Relaxed surfaces of PtCd (P213)

Miller indices refer to the conventional cell with roughly a = 5.2 Å. A slab's termination, or an adsorbate's site, needn't be the most stable one. Unless it was free, the lattice is the bulk crystal's, which may come from another functional.

A (100) slab (12 Cd and 12 Pt atoms), relaxed in r2SCAN with the first 8 atoms held:
24
Lattice="5.2085 0 0 0 5.2085 0 0 0 28.4388" pbc="T T F"
Cd 0.809 1.795 12.425
Pt 1.821 4.425 12.398
Pt 3.388 1.821 13.436
Cd 4.399 4.399 13.41
Pt 0.783 0.783 15.003
Cd 1.795 3.414 15.029
Cd 3.414 0.809 16.014
Pt 4.425 3.388 16.04
Cd 1.696 2.329 7.232
Cd 5.05 4.611 7.521
Pt 2.478 5.002 7.785
Pt 4.242 2.022 8.334
Pt 0.903 0.718 9.865
Cd 2.257 3.302 9.92
Pt 4.87 3.494 10.671
Cd 3.538 0.79 10.797
Cd 0.934 1.814 17.641
Pt 2.265 4.319 17.768
Cd 4.861 4.511 18.518
Pt 3.507 1.886 18.573
Pt 1.637 0.582 20.104
Pt 5.083 2.81 20.654
Cd 2.446 3.202 20.918
Cd 4.3 0.275 21.206

A (201) slab (20 Cd and 20 Pt atoms), relaxed in r2SCAN with the first 14 atoms held:
40
Lattice="5.2085 0 0 0 11.6465 0 0 0 25.7433" pbc="T T F"
Pt 4.425 11.533 11.136
Pt 0.783 2.68 11.373
Cd 4.399 6.626 11.565
Cd 0.809 9.396 11.849
Cd 3.414 2.251 12.289
Cd 1.795 5.021 12.573
Pt 3.388 8.967 12.765
Pt 1.821 0.114 13.002
Pt 4.425 4.545 13.466
Pt 0.783 7.338 13.702
Cd 4.399 11.285 13.895
Cd 0.809 2.408 14.178
Cd 3.414 6.909 14.619
Cd 1.795 9.679 14.902
Cd 1.66 0.074 7.415
Cd 3.643 4.923 7.831
Cd 2.329 7.507 7.872
Cd 0.024 2.441 8.355
Pt 4.199 11.627 8.467
Pt 2.631 2.459 8.71
Pt 4.938 7.092 8.782
Pt 0.804 9.588 8.979
Cd 1.162 4.803 9.55
Cd 3.438 9.308 9.892
Cd 1.806 0.321 10.268
Pt 3.77 4.188 10.528
Pt 1.819 7.228 10.673
Pt 3.394 1.775 15.136
Pt 0.769 5.344 15.545
Pt 4.446 9.187 15.596
Cd 3.328 4.439 15.99
Pt 0.092 2.828 16.843
Pt 2.87 11.313 16.763
Pt 2.438 6.984 17.188
Cd 0.248 0.2 17.268
Pt 1.093 9.269 17.55
Cd 5.012 6.705 17.834
Cd 2.673 2.129 17.866
Pt 1.6 4.603 18.031
Cd 3.687 9.247 18.347

A (110) slab (12 Cd and 12 Pt atoms), relaxed in r2SCAN with the first 10 atoms held:
24
Lattice="5.2085 0 0 0 7.3659 0 0 0 24.9811" pbc="T T F"
Cd 4.399 0 10.425
Cd 1.795 5.524 10.873
Cd 0.809 2.538 11.57
Pt 4.425 4.791 11.57
Pt 3.388 1.841 12.304
Pt 0.783 0 12.678
Pt 1.821 4.417 13.411
Cd 3.414 6.669 13.411
Cd 4.399 3.683 14.108
Cd 1.795 1.841 14.556
Cd 2.648 0.952 7.317
Cd 0.418 5.717 7.781
Pt 0.006 1.064 8.04
Pt 3.032 5.749 8.495
Pt 1.411 3.329 8.681
Cd 3.978 3.221 9.333
Pt 1.909 0.818 9.957
Pt 4.514 1.024 15.024
Cd 1.374 5.986 15.648
Pt 4.015 5.878 16.3
Pt 0.428 3.459 16.487
Pt 2.61 0.777 16.941
Cd 3.022 3.49 17.2
Cd 0.044 0.889 17.664
